Relaxed structures: TaN on amorphous Al2O3

The learned potential PET-MAD made the oxide and the electrode by melting and quenching. DFT then relaxed the atoms toward forces of 0.1 eV/Å.

A periodic stack of oxide and electrode (Al58N53O87Ta52), relaxed in r2SCAN:
250
Lattice="10.5 0 0 0 10.5 0 0 0 27.645" pbc="T T T"
O 4.13 5.221 0.015
O 4.836 2.274 0.135
O 10.347 7.3 0.244
O 6.992 4.012 0.259
Al 6.007 8.492 0.412
O 5.971 10.218 0.427
Al 5.302 3.987 0.505
O 0.563 1.558 0.738
O 7.741 8.117 0.835
Al 0.748 3.334 0.972
Al 2.585 5.255 0.954
O 4.397 8.065 1.053
Al 5.831 1.189 1.251
O 0.829 9.398 1.337
Al 8.03 3.498 1.531
O 2.399 3.578 1.674
O 7.511 1.745 1.801
O 9.772 3.814 1.809
O 1.819 6.415 2.045
Al 0.497 7.678 2.019
Al 0.993 0.465 2.128
O 4.961 4.053 2.296
O 6.196 6.849 2.559
O 9.436 6.824 2.683
Al 4.582 7.646 2.744
Al 7.837 7.697 2.673
O 4.851 1.428 2.762
Al 3.589 2.833 2.785
O 2.43 1.011 2.941
O 7.708 4.567 2.893
Al 8.32 0.655 2.951
O 10.085 0.628 3.146
O 7.802 9.483 3.149
Al 6.07 5.154 3.163
Al 9.507 5.09 3.352
Al 3.844 0.223 3.617
O 4.645 9.144 3.686
O 3.755 6.479 3.786
O 0.758 4.865 3.941
O 1.083 7.952 3.851
Al 1.931 6.29 3.962
O 3.086 3.4 4.407
O 8.187 1.245 4.622
O 7.638 7.528 4.64
O 5.885 5.364 4.885
Al 10.064 0.815 4.959
Al 7.822 9.218 4.986
O 8.832 5.076 5.101
O 10.379 2.525 5.189
Al 1.354 3.585 5.205
Al 0.57 8.807 5.303
O 3.815 0.172 5.413
O 9.456 9.595 5.427
O 1.146 -0.001 5.529
Al 4.215 6.13 5.638
Al 7.424 6.069 5.562
Al 4.958 9.301 5.556
O 6.51 10.193 5.672
O 2.372 5.992 5.77
Al 6.974 1.514 5.875
O 5.525 2.501 5.975
Al 3.886 3.099 5.988
Al 9.4 3.756 6.173
O 4.764 7.731 6.218
Al 2.485 0.549 6.56
O 2.439 2.313 6.551
O 0.531 4.344 6.605
O 0.61 7.711 6.635
O 7.831 3.004 6.66
O 4.37 4.613 6.805
Al 6.192 3.96 7.045
O 6.88 5.642 7.175
Al 1.082 5.936 7.157
N 7.651 8.203 7.713
N 9.727 6.063 8.049
Ta 9.585 8.049 8.009
O 2.742 10.042 7.974
N 5.496 0.125 8.306
Ta 6.42 6.896 8.743
N 5.889 3.601 8.838
N 9.539 9.871 8.994
N 1.924 5.243 9.068
Ta 4.401 9.068 9.099
N 4.444 6.906 9.195
Ta 7.306 9.75 9.178
N 7.655 1.45 9.343
Ta 4.073 4.565 9.448
N 0.809 7.875 9.364
Ta 9.678 1.413 9.459
Ta 5.446 1.687 9.53
N 9.832 3.519 9.651
N 3.502 2.622 9.802
Ta 10.394 5.681 9.81
Ta 1.735 9.601 9.789
Ta 7.74 3.763 9.973
N 1.26 1.125 10.091
Ta 1.486 3.212 10.138
N 7.266 5.77 10.057
Ta 2.536 7.023 10.195
Ta 9.803 8.515 10.855
N 3.629 9.7 10.898
N 7.712 9.6 11.165
N 4.462 4.808 11.317
Ta 3.268 1.342 11.475
Ta 7.487 1.377 11.508
N 0.868 4.512 11.6
Ta 5.673 9.427 11.732
N 5.38 1.169 11.777
Ta 7.983 6.369 11.9
Ta 0.473 0.754 12.023
N 7.354 3.588 12.039
Ta 9.524 3.464 12.072
N 2.803 7.019 12.188
N 6.07 7.463 12.256
Ta 5.392 3.225 12.389
Ta 2.307 9.084 12.648
Ta 0.588 6.348 12.661
N 9.306 7.854 12.713
N 9.111 1.378 12.826
Ta 4.601 6.247 12.801
Ta 8.53 9.826 13.126
N 3.489 2.53 13.255
Ta 1.633 3.412 13.261
N 9.185 5.323 13.251
N 3.968 9.891 13.67
N 0.984 10.334 13.759
Ta 5.808 0.481 13.967
N 5.206 4.744 13.963
Ta 7.399 4.456 14.063
N 1.75 5.18 14.099
N 6.207 2.507 14.223
N 0.957 7.635 14.221
Ta 6.483 7.93 14.446
Ta 9.249 7.094 14.649
Ta 2.705 0.987 14.683
Ta 9.462 1.827 14.755
N 4.469 7.179 14.787
N 0.99 2.487 15.045
Ta 4.409 3.151 15.191
Ta 2.506 6.76 15.323
Ta 0.617 9.179 15.411
N 7.31 6.155 15.487
N 8.393 3.206 15.601
Ta 4.314 9.125 15.698
N 4.673 0.895 15.779
Ta 8.229 9.989 15.864
Ta 1.072 4.464 16.017
N 9.998 5.653 16.079
Ta 6.663 1.969 16.243
N 3.265 4.799 16.205
Ta 5.197 5.753 16.304
N 6.35 9.106 16.278
N 10.027 0.522 16.394
N 9.497 8.292 16.487
N 6.04 3.917 16.719
Ta 1.094 1.615 16.973
Ta 8.246 4.744 16.991
Ta 7.595 7.577 17.159
Ta 3.693 0.921 17.644
Ta 2.257 8.708 17.701
Ta 0.047 6.756 17.818
N 1.053 3.418 17.919
N 4.25 9.38 17.99
Ta 10.231 9.778 18.022
N 6.03 1.433 18.226
Ta 2.635 4.93 18.216
Ta 6.32 9.915 18.236
N 1.709 0.173 18.337
N 8.268 9.8 18.314
N 3.602 2.859 18.435
Ta 5.456 3.346 18.564
N 4.745 5.375 18.561
Ta 4.689 7.324 18.568
N 2.312 6.968 18.806
Ta 10.079 4.189 18.968
N 7.756 4.332 18.998
N 6.582 7.812 19.05
Ta 7.972 6.319 19.432
N 9.966 6.139 19.815
O 2.387 5.017 20.594
O 5.783 10.18 20.588
O 6.219 2.772 20.714
O 9.394 3.122 20.727
Al 2.583 6.782 20.716
O 4.146 7.702 20.665
Al 7.756 3.793 20.808
O 1.203 7.883 21.137
Al 6.597 1.042 21.308
Al 10.057 7.154 21.306
O 1.371 2.381 21.448
O 7.732 5.501 21.441
Al 4.595 9.203 21.465
O 3.051 10.213 21.509
O 8.871 8.379 21.561
O 0.187 0.096 21.669
Al 10.162 1.902 21.749
O 8.3 0.894 21.77
Al 2.323 3.842 21.84
Al 1.495 9.427 21.841
O 3.741 2.737 21.934
Al 2.685 1.34 22.094
Al 9.117 9.912 22.241
Al 5.369 3.213 22.438
O 5.239 5.05 22.531
O 2.855 6.583 22.733
O 5.729 1.288 22.84
O 7.265 3.439 22.818
Al 7.024 5.283 23.032
O 10.316 6.512 22.951
O 4.761 8.65 23.189
Al 4.564 6.547 23.355
O 10.103 2.549 23.502
O 1.38 8.844 23.526
Al 1.413 7.066 23.604
O 1.959 0.935 23.685
O 2.11 3.877 23.674
O 6.415 6.705 23.922
Al 8.513 3.066 24.041
O 9.456 10.04 24.028
O 5.073 3.255 24.393
O 8.483 4.852 24.386
Al 5.895 1.723 24.523
Al 1.288 2.389 24.534
Al 9.556 6.218 24.531
Al 0.77 10.199 24.542
Al 3.535 4.048 24.797
Al 4.976 9.497 24.752
O 7.654 1.678 24.97
O 3.984 5.794 25.006
O 6.816 9.379 25.074
O 0.716 6.36 25.167
Al 6.976 7.582 25.295
Al 8.303 10.481 25.309
O 4.758 0.668 25.357
O 0.426 1.225 25.632
O 8.685 7.37 25.663
O 2.759 2.755 25.808
O 3.963 8.548 25.824
O 1.091 9.307 26.098
Al 3.694 1.45 26.626
Al 4.196 6.749 26.554
O 5.953 7.271 26.682
O 9.167 10.009 26.828
Al 0.927 6.388 26.887
Al 2.641 8.969 26.946
Al 0.512 0.227 27.119
O 2.49 7.125 27.17
Al 9.033 8.263 27.279
O 2.722 0.203 27.36
O 1.155 4.759 27.539

A periodic stack of oxide and electrode (Al58N53O87Ta52), relaxed in r2SCAN:
250
Lattice="10.5 0 0 0 10.5 0 0 0 28.6595" pbc="T T T"
O 7.898 9.799 -0.002
Al 3.656 1.484 0.095
O 4.526 3.047 0.052
O 5.655 7.738 0.276
O 4.953 0.129 0.368
Al 9.262 5.38 0.351
Al 2.081 5.57 0.435
O 8.64 3.671 0.493
Al 4.339 8.972 0.488
Al 6.169 3.435 0.587
Al 9.744 9.758 0.713
Al 6.644 0.169 0.833
O 1.147 9.76 0.79
O 9.799 1.012 0.942
O 6.987 1.887 0.864
O 0.41 5.12 0.916
O 2.276 7.258 0.887
O 8.204 6.494 0.999
Al 1.196 1.01 1.437
Al 6.614 6.69 1.499
Al 8.697 2.215 1.58
O 5.765 4.972 1.568
O 3.072 1.48 1.94
O 2.598 4.686 1.974
O 3.867 9.04 2.203
O 9.331 9.095 2.279
O 0.558 2.526 2.473
Al 0.873 4.258 2.476
Al 2.827 7.635 2.521
O 6.619 9.952 2.48
Al 4.252 4.887 2.589
O 4.169 6.558 3.123
O 6.847 7.435 3.141
O 0.934 0.135 3.24
O 8.063 2.224 3.185
Al 7.919 9.006 3.409
Al 5.025 9.789 3.372
Al 3.68 2.081 3.471
O 1.39 7.7 3.515
Al 0.19 9.049 3.469
O 5.057 1.013 3.816
O 4.518 3.66 3.825
O 0.083 4.637 3.939
Al 6.837 1.474 4.149
Al 0.761 1.661 4.066
Al 5.484 7.116 4.276
O 2.304 2.462 4.587
O 9.306 8.599 4.57
O 5.028 8.703 4.691
O 7.66 0.025 4.812
O 5.848 5.665 5.237
O 2.338 5.619 5.324
Al 1.456 7.102 5.27
O 10.37 1.219 5.503
O 6.472 2.604 5.485
Al 5.262 3.961 5.575
Al 10.129 4.826 5.589
Al 2.297 3.937 5.745
O 1.512 8.749 5.835
O 10.373 6.544 5.94
Al 8.898 0.329 6.022
O 8.496 4.51 6.178
Al 9.204 7.862 6.167
O 0.678 3.599 6.5
Al 7.13 5.679 6.542
O 3.825 3.81 6.632
O 7.692 7.257 6.641
Al 7.569 3.104 6.805
O 9.503 9.454 7.031
O 8.688 1.788 7.157
Al 0.083 2.025 7.209
O 6.288 4.286 7.309
Al 0.894 9.38 7.297
O 1.008 0.594 7.855
N 0.773 8.041 8.541
Ta 4.12 4.537 8.659
N 2.226 4.808 9.226
Ta 9.438 8.736 9.45
N 5.038 5.93 9.476
Ta 1.116 6.511 9.723
N 7.421 8.802 9.713
N 4.886 3.25 9.792
Ta 0.964 0.622 9.994
N 9.318 0.333 10.118
N 7.542 6.007 10.123
N 7.885 3.512 10.281
N 2.64 1.609 10.445
Ta 6.136 7.457 10.443
Ta 1.393 3.484 10.564
N 9.931 7.169 10.62
Ta 6.225 4.542 10.775
Ta 9.191 2.278 10.879
N 4.372 8.338 10.956
N 5.83 0.534 11.061
Ta 9.032 5.376 11.152
Ta 7.69 10.146 11.208
Ta 4.561 1.935 11.281
N 1.285 10.128 11.731
N 10.278 3.719 12.027
Ta 2.883 7.4 11.954
Ta 10.399 8.752 11.975
N 2.447 3.31 12.289
N 6.004 6.336 12.283
Ta 5.043 9.587 12.468
N 8.281 1.652 12.572
N 5.595 3.326 12.561
Ta 1.888 1.303 12.685
N 3.815 0.756 12.855
N 3.292 5.768 12.909
Ta 1.294 4.983 13.009
N 8.537 6.094 12.986
N 0.897 7.219 13.081
Ta 7.328 7.814 13.166
N 6.997 10.038 13.363
N 3.573 8.65 13.494
Ta 6.815 4.968 13.642
N 0.154 1.225 13.717
Ta 9.533 2.945 13.805
Ta 9.024 10.478 13.893
Ta 6.651 1.656 13.993
Ta 3.724 3.673 13.982
Ta 4.746 6.915 14.18
Ta 9.78 6.972 14.484
Ta 1.878 8.423 14.518
N 10.342 4.927 14.576
N 10.498 9.243 14.633
Ta 3.877 0.538 14.902
N 7.699 3.399 14.877
N 5.022 4.937 14.85
N 2.408 2.155 14.98
N 4.924 2.312 15.094
N 8.044 8.125 15.138
Ta 6.507 9.559 15.413
Ta 0.903 0.615 15.587
Ta 1.342 3.816 15.605
N 3.172 7.109 15.634
N 10.084 2.584 15.978
Ta 8.314 1.527 16.332
Ta 9.207 4.572 16.274
N 4.668 9.827 16.346
Ta 6.085 3.673 16.383
Ta 7.293 6.652 16.466
Ta 3.604 5.348 16.583
N 9.687 6.804 16.601
Ta 9.263 9.025 16.617
Ta 1.342 7.102 16.872
Ta 3.2 2.279 17.109
N 5.543 5.707 17.146
Ta 4.794 7.896 17.125
N 0.78 9.431 17.164
N 7.674 10.2 17.323
Ta 2.838 9.939 17.477
Ta 5.746 0.591 17.804
Ta 0.239 2.248 17.991
N 5.093 2.588 18.071
N 9.77 4.212 18.428
Ta 1.538 4.734 18.433
Ta 9.443 6.331 18.605
N 7.45 6.242 18.687
Ta 7.081 8.442 18.698
Ta 7.857 3.504 18.766
N 3.515 5.222 18.898
N 2.251 2.654 18.971
N 9.107 8.554 19
N 0.965 6.723 19.067
Ta 3.049 7.308 19.113
Ta 0.618 8.857 19.095
Ta 5.54 5.681 19.159
Ta 8.541 0.573 19.338
N 0.148 0.636 19.399
N 5.175 7.731 19.47
N 2.567 9.335 19.684
N 6.643 10.302 19.655
Ta 2.042 0.841 19.901
Ta 4.295 2.691 19.916
Ta 4.666 9.817 19.865
N 8.24 2.313 20.242
N 5.619 4.12 20.431
O 9.154 5.88 20.654
N 4.239 0.957 21.066
O 0.259 2.994 21.428
O 0.406 8.51 21.375
Al 9.936 4.546 21.518
O 8.987 0.341 21.555
O 3.296 3.737 21.571
Al 9.924 7.109 21.631
Al 9.174 2.089 21.95
O 1.861 0.994 22.101
Al 4.783 4.767 22.083
O 0.567 5.761 22.12
Al 1.92 2.785 22.239
O 6.324 5.915 22.236
O 8.602 3.902 22.5
O 8.537 7.922 22.503
O 3.016 9.128 22.728
Al 3.478 0.511 22.841
O 3.673 6.159 22.837
Al 8.954 9.667 22.809
Al 1.301 8.797 22.857
Al 7.199 4.659 23.174
Al 7.029 7.217 23.17
Al 1.96 5.658 23.271
O 5.716 3.74 23.432
O 1.483 3.838 23.601
Al 3.977 7.861 23.61
O 5.745 8.305 23.629
O 0.014 9.659 23.741
O 3.458 2.195 23.821
O 9.45 1.945 23.853
O 1.377 7.298 23.862
O 7.704 10.154 23.952
O 7.633 5.966 24.376
O 4.352 10.419 24.391
Al 5.093 2.488 24.582
Al 6.056 9.954 24.631
Al 8.256 1.173 25.049
Al 10.234 3.262 24.958
Al 2.608 3.472 24.999
O 6.438 1.419 25.061
O 10.152 5.109 25.105
O 2.389 5.399 25.178
O 3.529 7.985 25.328
Al 0.79 6.508 25.424
O 9.884 7.667 25.534
Al 10.401 9.406 25.479
O 1.248 2.559 25.803
O 4.23 3.482 25.815
Al 8.712 6.303 25.781
O 8.819 2.695 26.09
O 8.977 10.285 26.11
Al 3.825 9.677 26.155
O 5.646 9.241 26.314
O 1.308 10.016 26.327
Al 3.217 6.522 26.425
O 4.998 6.169 26.662
O 7.617 7.534 26.683
Al 1.779 1.167 26.827
O 3.528 0.847 26.887
O 1.536 7.05 26.977
Al 5.916 7.61 27.074
Al 8.5 8.957 27.246
Al 4.679 4.358 27.286
O 8.937 5.298 27.264
Al 8.198 3.7 27.358
O 6.485 4.008 27.577
O 3.117 5.15 27.781
O 3.3 8.82 27.759
O 10.059 8.598 28.021
Al 1.473 8.52 28.14
O 1.822 1.688 28.504
